Relaxed crystal structures

Hf4N3 (R-3m), relaxed in PBEsol:
{"group": "R-3m", "cell": {"a": 3.195, "c": 30.885}, "sites": [["Hf", "6c", 0, 0, 0.1253], ["Hf", "6c", 0, 0, 0.2903], ["N", "3a", 0, 0, 0], ["N", "6c", 0, 0, 0.4169]]}
